Relaxed structures: Zn2CrAl3O8

In Zn2CrAl3O8, one Cr atom in 4 was replaced by Mn, Co or Pb. All runs used one cell of 56 atoms, in which the atoms and the lattice relaxed.

Zn2CrAl3O8 (R-3m), spin-polarized, relaxed in HSE06:
{"group": "R-3m", "cell": {"a": 5.729, "c": 14.246}, "sites": [["Al", "9d", 0, 0.5, 0.5], ["Cr", "3a", 0, 0, 0], ["O", "6c", 0, 0, 0.2361], ["O", "18h", 0.0335, 0.5167, 0.7581], ["Zn", "6c", 0, 0, 0.3742]]}

Zn2CrAl3O8 (R-3m), spin-polarized, relaxed in r2SCAN+rVV10:
{"group": "R-3m", "cell": {"a": 5.715, "c": 14.219}, "sites": [["Al", "9d", 0, 0.5, 0.5], ["Cr", "3a", 0, 0, 0], ["O", "6c", 0, 0, 0.2362], ["O", "18h", 0.032, 0.516, 0.7582], ["Zn", "6c", 0, 0, 0.3737]]}

Zn2CrAl3O8 (R-3m), spin-polarized, relaxed in LC-ωPBE:
{"group": "R-3m", "cell": {"a": 5.712, "c": 14.2}, "sites": [["Al", "9d", 0, 0.5, 0.5], ["Cr", "3a", 0, 0, 0], ["O", "6c", 0, 0, 0.2365], ["O", "18h", 0.0327, 0.5164, 0.7578], ["Zn", "6c", 0, 0, 0.3741]]}

Mn substituting for Cr in Zn2CrAl3O8 (R-3m), 1 in 4, spin-polarized, relaxed in HSE06:
{"group": "C2/m", "cell": {"a": 11.546, "b": 11.445, "c": 8.191, "beta": 90.93}, "sites": [["Al", "4g", 0, 0.2507, 0], ["Al", "4i", 0.2499, 0, 0.4992], ["Al", "8j", 0.1243, 0.1241, 0.2465], ["Al", "8j", 0.1255, 0.3749, 0.2502], ["Cr", "2d", 0, 0.5, 0.5], ["Cr", "4e", 0.25, 0.25, 0], ["Mn", "2c", 0, 0, 0.5], ["O", "4i", 0.0166, 0.5, 0.2599], ["O", "4i", 0.0191, 0, 0.2446], ["O", "4i", 0.2372, 0.5, 0.2655], ["O", "4i", 0.2373, 0, 0.2653], ["O", "8j", 0.0137, 0.2504, 0.2353], ["O", "8j", 0.1213, 0.3633, 0.0175], ["O", "8j", 0.1218, 0.1388, 0.0153], ["O", "8j", 0.1261, 0.1117, 0.4823], ["O", "8j", 0.1294, 0.3871, 0.4833], ["O", "8j", 0.2337, 0.2495, 0.2413], ["Zn", "4i", 0.1255, 0.5, 0.8741], ["Zn", "4i", 0.1258, 0, 0.8762], ["Zn", "8j", 0.1237, 0.2499, 0.6263]]}

Mn substituting for Cr in Zn2CrAl3O8 (R-3m), 1 in 4, spin-polarized, relaxed in PBEsol:
{"group": "C2/m", "cell": {"a": 11.537, "b": 11.453, "c": 8.188, "beta": 90.8}, "sites": [["Al", "4g", 0, 0.2507, 0], ["Al", "4i", 0.2499, 0, 0.4993], ["Al", "8j", 0.1242, 0.1241, 0.2466], ["Al", "8j", 0.1255, 0.3749, 0.2502], ["Cr", "2d", 0, 0.5, 0.5], ["Cr", "4e", 0.25, 0.25, 0], ["Mn", "2c", 0, 0, 0.5], ["O", "4i", 0.0159, 0.5, 0.2597], ["O", "4i", 0.0184, 0, 0.2441], ["O", "4i", 0.2373, 0.5, 0.2653], ["O", "4i", 0.2374, 0, 0.2652], ["O", "8j", 0.0135, 0.2504, 0.2355], ["O", "8j", 0.1215, 0.3637, 0.0169], ["O", "8j", 0.122, 0.1384, 0.0147], ["O", "8j", 0.1259, 0.1121, 0.4829], ["O", "8j", 0.1292, 0.3867, 0.4838], ["O", "8j", 0.2343, 0.2495, 0.2415], ["Zn", "4i", 0.1259, 0.5, 0.8738], ["Zn", "4i", 0.1262, 0, 0.876], ["Zn", "8j", 0.1234, 0.25, 0.6267]]}

Mn substituting for Cr in Zn2CrAl3O8 (R-3m), 1 in 4, spin-polarized, relaxed in r2SCAN:
{"group": "C2/m", "cell": {"a": 11.547, "b": 11.442, "c": 8.188, "beta": 90.95}, "sites": [["Al", "4g", 0, 0.2507, 0], ["Al", "4i", 0.2499, 0, 0.4992], ["Al", "8j", 0.1242, 0.1241, 0.2466], ["Al", "8j", 0.1254, 0.3749, 0.2502], ["Cr", "2d", 0, 0.5, 0.5], ["Cr", "4e", 0.25, 0.25, 0], ["Mn", "2c", 0, 0, 0.5], ["O", "4i", 0.0164, 0.5, 0.2592], ["O", "4i", 0.0189, 0, 0.2442], ["O", "4i", 0.2372, 0.5, 0.2655], ["O", "4i", 0.2373, 0, 0.2652], ["O", "8j", 0.0137, 0.2504, 0.2354], ["O", "8j", 0.121, 0.3637, 0.0174], ["O", "8j", 0.1215, 0.1384, 0.0152], ["O", "8j", 0.1265, 0.1121, 0.4824], ["O", "8j", 0.1297, 0.3866, 0.4834], ["O", "8j", 0.2339, 0.2495, 0.242], ["Zn", "4i", 0.1258, 0.5, 0.8738], ["Zn", "4i", 0.1261, 0, 0.8758], ["Zn", "8j", 0.1234, 0.2499, 0.6266]]}

Mn substituting for Cr in Zn2CrAl3O8 (R-3m), 1 in 4, spin-polarized, relaxed in r2SCAN+rVV10:
{"group": "C2/m", "cell": {"a": 11.522, "b": 11.416, "c": 8.17, "beta": 90.96}, "sites": [["Al", "4g", 0, 0.2507, 0], ["Al", "4i", 0.2499, 0, 0.4992], ["Al", "8j", 0.1242, 0.1241, 0.2466], ["Al", "8j", 0.1254, 0.3749, 0.2502], ["Cr", "2d", 0, 0.5, 0.5], ["Cr", "4e", 0.25, 0.25, 0], ["Mn", "2c", 0, 0, 0.5], ["O", "4i", 0.0163, 0.5, 0.2591], ["O", "4i", 0.0187, 0, 0.2442], ["O", "4i", 0.2372, 0.5, 0.2655], ["O", "4i", 0.2373, 0, 0.2651], ["O", "8j", 0.0136, 0.2504, 0.2354], ["O", "8j", 0.121, 0.3638, 0.0173], ["O", "8j", 0.1215, 0.1383, 0.0151], ["O", "8j", 0.1265, 0.1123, 0.4825], ["O", "8j", 0.1297, 0.3865, 0.4835], ["O", "8j", 0.234, 0.2495, 0.2421], ["Zn", "4i", 0.1259, 0.5, 0.8737], ["Zn", "4i", 0.1263, 0, 0.8757], ["Zn", "8j", 0.1233, 0.2499, 0.6267]]}

Mn substituting for Cr in Zn2CrAl3O8 (R-3m), 1 in 4, spin-polarized, relaxed in LC-ωPBE:
{"group": "C2/m", "cell": {"a": 11.509, "b": 11.41, "c": 8.165, "beta": 90.91}, "sites": [["Al", "4g", 0, 0.2507, 0], ["Al", "4i", 0.2498, 0, 0.4992], ["Al", "8j", 0.1242, 0.1241, 0.2466], ["Al", "8j", 0.1254, 0.3749, 0.2502], ["Cr", "2d", 0, 0.5, 0.5], ["Cr", "4e", 0.25, 0.25, 0], ["Mn", "2c", 0, 0, 0.5], ["O", "4i", 0.0161, 0.5, 0.2598], ["O", "4i", 0.0186, 0, 0.2444], ["O", "4i", 0.2375, 0.5, 0.2652], ["O", "4i", 0.2376, 0, 0.2649], ["O", "8j", 0.0133, 0.2504, 0.2357], ["O", "8j", 0.1215, 0.3636, 0.0171], ["O", "8j", 0.1219, 0.1385, 0.0149], ["O", "8j", 0.1257, 0.1118, 0.4828], ["O", "8j", 0.1293, 0.3868, 0.4837], ["O", "8j", 0.2342, 0.2495, 0.2414], ["Zn", "4i", 0.1255, 0.5, 0.874], ["Zn", "4i", 0.126, 0, 0.8762], ["Zn", "8j", 0.1236, 0.2499, 0.6263]]}

Co substituting for Cr in Zn2CrAl3O8 (R-3m), 1 in 4, spin-polarized, relaxed in HSE06 (doubtful: the run may have ended in a false, metastable or unconverged electronic or spin state):
{"group": "R-3m", "cell": {"a": 11.467, "c": 14.233}, "sites": [["Al", "18g", 0, 0.2499, 0.5], ["Al", "18h", 0.0834, 0.1667, 0.1663], ["Co", "3a", 0, 0, 0], ["Cr", "9e", 0, 0.5, 0], ["O", "6c", 0, 0, 0.2356], ["O", "18h", 0.0002, 0.5001, 0.2362], ["O", "18h", 0.0757, 0.1513, 0.9088], ["O", "18h", 0.0916, 0.1833, 0.4247], ["O", "36i", 0.017, 0.2584, 0.2418], ["Zn", "6c", 0, 0, 0.374], ["Zn", "18h", 0.0009, 0.5005, 0.3743]]}

Co substituting for Cr in Zn2CrAl3O8 (R-3m), 1 in 4, spin-polarized, relaxed in PBEsol (doubtful):
{"group": "R-3m", "cell": {"a": 11.452, "c": 14.165}, "sites": [["Al", "18g", 0, 0.2499, 0.5], ["Al", "18h", 0.0831, 0.1663, 0.1649], ["Co", "3a", 0, 0, 0], ["Cr", "9e", 0, 0.5, 0], ["O", "6c", 0, 0, 0.2352], ["O", "18h", 0.0005, 0.5003, 0.2365], ["O", "18h", 0.0739, 0.1478, 0.9122], ["O", "18h", 0.0914, 0.1827, 0.4242], ["O", "36i", 0.0158, 0.2574, 0.2417], ["Zn", "6c", 0, 0, 0.3729], ["Zn", "18h", 0.0009, 0.5005, 0.6262]]}

Co substituting for Cr in Zn2CrAl3O8 (R-3m), 1 in 4, spin-polarized, relaxed in r2SCAN (doubtful: the run may have ended in a false, metastable or unconverged electronic or spin state):
{"group": "R-3m", "cell": {"a": 11.465, "c": 14.232}, "sites": [["Al", "18g", 0, 0.2499, 0.5], ["Al", "18h", 0.0834, 0.1667, 0.1662], ["Co", "3a", 0, 0, 0], ["Cr", "9e", 0, 0.5, 0], ["O", "6c", 0, 0, 0.2356], ["O", "18h", 0.0002, 0.5001, 0.2363], ["O", "18h", 0.076, 0.1521, 0.9086], ["O", "18h", 0.0914, 0.1827, 0.4248], ["O", "36i", 0.0164, 0.2581, 0.2417], ["Zn", "6c", 0, 0, 0.3736], ["Zn", "18h", 0.0009, 0.5005, 0.374]]}

Co substituting for Cr in Zn2CrAl3O8 (R-3m), 1 in 4, spin-polarized, relaxed in r2SCAN+rVV10 (doubtful: the run may have ended in a false, metastable or unconverged electronic or spin state):
{"group": "R-3m", "cell": {"a": 11.439, "c": 14.203}, "sites": [["Al", "18g", 0, 0.2499, 0.5], ["Al", "18h", 0.0834, 0.1667, 0.1662], ["Co", "3a", 0, 0, 0], ["Cr", "9e", 0, 0.5, 0], ["O", "6c", 0, 0, 0.2356], ["O", "18h", 0.0002, 0.5001, 0.2363], ["O", "18h", 0.0761, 0.1523, 0.9086], ["O", "18h", 0.0913, 0.1826, 0.4248], ["O", "36i", 0.0163, 0.258, 0.2417], ["Zn", "6c", 0, 0, 0.3735], ["Zn", "18h", 0.001, 0.5005, 0.3739]]}

Pb substituting for Cr in Zn2CrAl3O8 (R-3m), 1 in 4, spin-polarized, relaxed in HSE06:
{"group": "R-3m", "cell": {"a": 11.505, "c": 14.502}, "sites": [["Al", "18g", 0, 0.2503, 0.5], ["Al", "18h", 0.0841, 0.1681, 0.1737], ["Cr", "9e", 0, 0.5, 0], ["O", "6c", 0, 0, 0.2417], ["O", "18h", 0.0021, 0.501, 0.7649], ["O", "18h", 0.081, 0.162, 0.8929], ["O", "18h", 0.092, 0.184, 0.4257], ["O", "36i", 0.0182, 0.2612, 0.2444], ["Pb", "3a", 0, 0, 0], ["Zn", "6c", 0, 0, 0.3779], ["Zn", "18h", 0.0025, 0.5012, 0.3738]]}

Pb substituting for Cr in Zn2CrAl3O8 (R-3m), 1 in 4, spin-polarized, relaxed in PBEsol:
{"group": "R-3m", "cell": {"a": 11.511, "c": 14.484}, "sites": [["Al", "18g", 0, 0.2504, 0.5], ["Al", "18h", 0.0841, 0.1681, 0.1741], ["Cr", "9e", 0, 0.5, 0], ["O", "6c", 0, 0, 0.242], ["O", "18h", 0.0023, 0.5011, 0.7649], ["O", "18h", 0.0818, 0.1637, 0.8923], ["O", "18h", 0.0918, 0.1836, 0.4254], ["O", "36i", 0.0176, 0.2612, 0.245], ["Pb", "3a", 0, 0, 0], ["Zn", "6c", 0, 0, 0.3776], ["Zn", "18h", 0.0021, 0.5011, 0.373]]}

Pb substituting for Cr in Zn2CrAl3O8 (R-3m), 1 in 4, spin-polarized, relaxed in r2SCAN:
{"group": "R-3m", "cell": {"a": 11.499, "c": 14.512}, "sites": [["Al", "18g", 0, 0.2503, 0.5], ["Al", "18h", 0.084, 0.1681, 0.174], ["Cr", "9e", 0, 0.5, 0], ["O", "6c", 0, 0, 0.2419], ["O", "18h", 0.0022, 0.5011, 0.765], ["O", "18h", 0.0814, 0.1628, 0.8923], ["O", "18h", 0.0918, 0.1835, 0.4259], ["O", "36i", 0.0176, 0.261, 0.2444], ["Pb", "3a", 0, 0, 0], ["Zn", "6c", 0, 0, 0.3777], ["Zn", "18h", 0.002, 0.501, 0.3732]]}

Pb substituting for Cr in Zn2CrAl3O8 (R-3m), 1 in 4, spin-polarized, relaxed in r2SCAN+rVV10:
{"group": "R-3m", "cell": {"a": 11.47, "c": 14.482}, "sites": [["Al", "18g", 0, 0.2504, 0.5], ["Al", "18h", 0.084, 0.1681, 0.174], ["Cr", "9e", 0, 0.5, 0], ["O", "6c", 0, 0, 0.242], ["O", "18h", 0.0023, 0.5012, 0.7649], ["O", "18h", 0.0815, 0.163, 0.8924], ["O", "18h", 0.0917, 0.1834, 0.4258], ["O", "36i", 0.0174, 0.2609, 0.2444], ["Pb", "3a", 0, 0, 0], ["Zn", "6c", 0, 0, 0.3776], ["Zn", "18h", 0.002, 0.501, 0.3729]]}
